Relaxed structures: Fm-3m ZrN(100) on Pm-3m CoGa(110)

9 cells of ZrN(100) on 8 of CoGa(110), with [02-1] along [1-11]; the film is strained by +1.1% and −4.7% in the plane and +0.7% along its normal. The learned potential PET-MAD placed the film on the substrate, for up to three pairs of terminations. DFT then relaxed up to 6 Å on each side of the interface, with the rest of the substrate held and the rest of the film rigid, and the same atoms of each slab alone.

The interface (48 Co, 48 Ga, 54 N and 54 Zr atoms), relaxed in r2SCAN+rVV10:
204
Lattice="5.6716 8.0208 0 -5.6716 8.0208 0 0 0 38.4" pbc="T T F"
Ga -1.42 4.011 6.919
Ga 1.416 4.011 6.919
Ga -4.256 8.021 6.919
Ga -1.42 8.021 6.919
Ga 1.416 8.021 6.919
Ga 4.251 8.021 6.919
Ga -1.42 12.032 6.919
Ga 1.416 12.032 6.919
Co -0.001 2.005 7.205
Co -2.837 6.016 7.205
Co -0.001 6.016 7.205
Co 2.835 6.016 7.205
Co -2.837 10.026 7.205
Co -0.001 10.026 7.205
Co 2.835 10.026 7.205
Co -0.001 14.036 7.205
Ga 1.417 2.003 9.093
Co -0.001 4.008 9.128
Co 2.835 4.008 9.128
Ga -1.419 6.014 9.093
Ga 1.417 6.014 9.093
Ga 4.253 6.014 9.093
Co -2.837 8.018 9.128
Co -0.001 8.018 9.128
Co 2.835 8.018 9.128
Co 5.671 8.018 9.128
Ga -1.419 10.024 9.093
Ga 1.417 10.024 9.093
Ga 4.253 10.024 9.093
Co -0.001 12.028 9.128
Co 2.835 12.028 9.128
Ga 1.417 14.035 9.093
Co 0.001 2.005 11.108
Ga -1.418 4.01 11.086
Ga 1.417 4.01 11.086
Co -2.835 6.015 11.108
Co 0.001 6.015 11.108
Co 2.836 6.015 11.108
Ga -4.254 8.021 11.086
Ga -1.418 8.021 11.086
Ga 1.418 8.021 11.086
Ga 4.253 8.021 11.086
Co -2.835 10.025 11.108
Co 0.001 10.025 11.108
Co 2.836 10.025 11.108
Ga -1.418 12.031 11.086
Ga 1.418 12.031 11.086
Co 0.001 14.036 11.108
Ga 1.403 2.004 13.103
Co -2.841 4.033 13.101
Co -0.011 4.011 13.097
Ga -1.422 6.019 13.091
Ga 1.421 6.011 13.093
Co -2.843 8.037 13.082
Co 0.011 8.018 13.098
Co 2.84 7.997 13.102
Co 5.661 8.018 13.103
Ga -1.405 10.026 13.103
Ga 1.42 10.026 13.082
Ga 4.251 10.025 13.083
Co -2.831 12.014 13.084
Co 0.008 12.032 13.102
Ga -1.41 14.031 13.106
Ga 1.408 14.04 13.105
Co -2.84 6.033 15.048
Co -0.003 6.014 15.044
Co 2.835 10.026 14.987
Co -0.061 1.998 15.073
Ga 1.421 3.996 15.09
Co 2.837 5.997 15.053
Ga -4.277 8.026 15.123
Ga -1.427 8.031 15.089
Co -2.837 10.024 15.066
Co 0.057 10.03 15.071
Ga -1.397 12.023 15.121
Co -0.001 14.035 15.096
Ga -1.488 4.008 15.194
Ga 1.486 8.021 15.195
Ga 4.201 8.011 15.216
Ga 1.468 12.039 15.215
Co 0.021 3.966 17.026
Co -0.03 8.053 17.021
Ga 1.372 1.996 17.112
Ga -1.373 6.021 17.109
Ga 1.361 5.995 17.105
Co -2.858 8.034 17.06
Ga -1.373 10.03 17.108
Co -2.818 12.009 17.055
Co 0.005 12.074 17.122
Co -0.009 15.993 17.125
Ga -4.202 6.027 17.198
Ga 4.2 5.995 17.198
Ga 4.18 9.981 17.184
Ga 1.482 10.054 17.183
Co -2.723 4.098 17.969
Co 2.706 7.902 17.968
Zr -0.303 3.783 19.541
Zr 0.267 8.219 19.533
Zr 4.751 7.385 19.736
Zr 0.884 12.634 19.723
Zr 2.233 5.535 19.779
Zr -2.269 6.463 19.783
Zr -4.1 9.083 19.801
Zr -1.61 10.934 19.802
N -2.538 4.212 19.935
N 2.501 7.788 19.934
Zr 2.819 10.01 19.857
N -0.018 6.001 20.026
N -1.896 8.676 20.05
N -0.637 1.597 20.065
N 1.86 3.322 20.05
N -4.424 6.859 20.059
N 0.6 10.403 20.063
N -1.284 13.159 20.06
N 2.191 5.556 22.148
N -2.228 6.442 22.149
Zr -0.643 1.558 22.235
Zr 1.857 3.335 22.226
N -0.336 3.78 22.199
Zr -2.53 4.22 22.193
Zr -0.018 6 22.203
Zr -4.435 6.883 22.243
N 4.706 7.348 22.159
Zr 2.492 7.779 22.193
N 0.299 8.22 22.201
Zr -1.895 8.664 22.226
N -4.107 9.115 22.157
N 2.817 10.01 22.164
Zr 0.605 10.441 22.234
N -1.602 10.904 22.157
N 0.928 12.671 22.16
Zr -1.274 13.135 22.243
N -0.649 1.543 24.54
N 1.872 3.326 24.54
Zr -0.334 3.771 24.54
N -2.539 4.217 24.54
Zr 2.187 5.554 24.54
N -0.019 5.999 24.54
Zr -2.224 6.445 24.54
N -4.43 6.891 24.54
Zr 4.707 7.336 24.54
N 2.502 7.782 24.54
Zr 0.296 8.227 24.54
N -1.909 8.673 24.54
Zr -4.115 9.118 24.54
Zr 2.817 10.01 24.54
N 0.611 10.455 24.54
Zr -1.594 10.901 24.54
Zr 0.927 12.683 24.54
N -1.279 13.129 24.54
Zr -0.649 1.543 26.846
Zr 1.872 3.326 26.846
N -0.334 3.771 26.846
Zr -2.539 4.217 26.846
N 2.187 5.554 26.846
Zr -0.019 5.999 26.846
N -2.224 6.445 26.846
Zr -4.43 6.891 26.846
N 4.707 7.336 26.846
Zr 2.502 7.782 26.846
N 0.296 8.227 26.846
Zr -1.909 8.673 26.846
N -4.115 9.118 26.846
N 2.817 10.01 26.846
Zr 0.611 10.455 26.846
N -1.594 10.901 26.846
N 0.927 12.683 26.846
Zr -1.279 13.129 26.846
Zr -0.335 3.77 29.133
Zr 2.185 5.552 29.133
Zr -2.226 6.443 29.133
Zr 4.706 7.335 29.133
Zr 0.295 8.226 29.133
Zr -4.117 9.117 29.133
Zr 2.815 10.008 29.133
Zr -1.596 10.899 29.133
Zr 0.925 12.682 29.133
N -0.649 1.542 29.166
N 1.872 3.324 29.166
N -2.54 4.215 29.166
N -0.019 5.998 29.166
N -4.43 6.889 29.166
N 2.502 7.78 29.166
N -1.91 8.671 29.166
N 0.611 10.454 29.166
N -1.279 13.127 29.166
Zr -0.649 1.544 31.334
Zr 1.871 3.326 31.334
Zr -2.54 4.217 31.334
Zr -0.019 6 31.334
Zr -4.431 6.891 31.334
Zr 2.502 7.782 31.334
Zr -1.91 8.673 31.334
Zr 0.611 10.456 31.334
Zr -1.28 13.129 31.334
N -0.333 3.771 31.545
N 2.188 5.553 31.545
N -2.224 6.444 31.545
N 4.708 7.336 31.545
N 0.297 8.227 31.545
N -4.114 9.118 31.545
N 2.818 10.009 31.545
N -1.593 10.9 31.545
N 0.927 12.683 31.545

The strained slab of Fm-3m ZrN(100) alone (54 N and 54 Zr atoms), relaxed in r2SCAN+rVV10:
108
Lattice="5.6716 8.0208 0 -5.6716 8.0208 0 0 0 25.6" pbc="T T F"
N -0.655 1.541 6.976
N 1.865 3.323 6.976
N -2.546 4.214 6.976
N -0.025 5.997 6.976
N -4.436 6.888 6.976
N 2.496 7.779 6.976
N -1.916 8.67 6.976
N 0.605 10.453 6.976
N -1.285 13.126 6.976
Zr -0.34 3.769 7.143
Zr 2.18 5.551 7.143
Zr -2.231 6.443 7.143
Zr 4.701 7.334 7.143
Zr 0.29 8.225 7.143
Zr -4.121 9.116 7.143
Zr 2.811 10.007 7.143
Zr -1.601 10.899 7.143
Zr 0.92 12.681 7.143
N -0.34 3.769 9.328
N 2.18 5.551 9.328
N -2.231 6.442 9.328
N 4.701 7.334 9.328
N 0.29 8.225 9.328
N -4.121 9.116 9.328
N 2.811 10.007 9.328
N -1.601 10.898 9.328
N 0.92 12.681 9.328
Zr -0.655 1.541 9.359
Zr 1.865 3.323 9.359
Zr -2.546 4.214 9.359
Zr -0.025 5.997 9.358
Zr -4.436 6.888 9.359
Zr 2.495 7.779 9.359
Zr -1.916 8.67 9.359
Zr 0.605 10.453 9.358
Zr -1.286 13.126 9.359
N -0.655 1.541 11.647
N 1.865 3.323 11.647
Zr -0.34 3.769 11.647
N -2.546 4.214 11.647
Zr 2.181 5.551 11.647
N -0.025 5.997 11.647
Zr -2.231 6.442 11.647
N -4.436 6.888 11.647
Zr 4.701 7.333 11.647
N 2.496 7.779 11.647
Zr 0.29 8.225 11.647
N -1.916 8.67 11.647
Zr -4.121 9.116 11.647
Zr 2.811 10.007 11.647
N 0.605 10.453 11.647
Zr -1.601 10.898 11.647
Zr 0.92 12.681 11.647
N -1.285 13.126 11.647
Zr -0.655 1.541 13.953
Zr 1.865 3.323 13.953
N -0.34 3.769 13.953
Zr -2.546 4.214 13.953
N 2.181 5.551 13.953
Zr -0.025 5.997 13.953
N -2.231 6.442 13.953
Zr -4.436 6.888 13.953
N 4.701 7.333 13.953
Zr 2.496 7.779 13.953
N 0.29 8.225 13.953
Zr -1.916 8.67 13.953
N -4.121 9.116 13.953
N 2.811 10.007 13.953
Zr 0.605 10.453 13.953
N -1.601 10.898 13.953
N 0.92 12.681 13.953
Zr -1.285 13.126 13.953
Zr -0.342 3.767 16.24
Zr 2.179 5.55 16.24
Zr -2.232 6.441 16.24
Zr 4.7 7.332 16.24
Zr 0.288 8.223 16.24
Zr -4.123 9.114 16.24
Zr 2.809 10.005 16.24
Zr -1.602 10.897 16.24
Zr 0.919 12.679 16.24
N -0.655 1.539 16.273
N 1.865 3.322 16.273
N -2.546 4.213 16.273
N -0.025 5.995 16.273
N -4.436 6.886 16.273
N 2.495 7.778 16.273
N -1.916 8.669 16.273
N 0.605 10.451 16.273
N -1.286 13.125 16.273
Zr -0.656 1.541 18.441
Zr 1.865 3.323 18.441
Zr -2.546 4.215 18.441
Zr -0.026 5.997 18.441
Zr -4.437 6.888 18.441
Zr 2.495 7.779 18.441
Zr -1.916 8.671 18.441
Zr 0.605 10.453 18.441
Zr -1.286 13.127 18.441
N -0.339 3.768 18.652
N 2.181 5.551 18.652
N -2.23 6.442 18.652
N 4.702 7.333 18.652
N 0.291 8.224 18.652
N -4.12 9.115 18.652
N 2.811 10.007 18.652
N -1.6 10.898 18.652
N 0.921 12.68 18.652
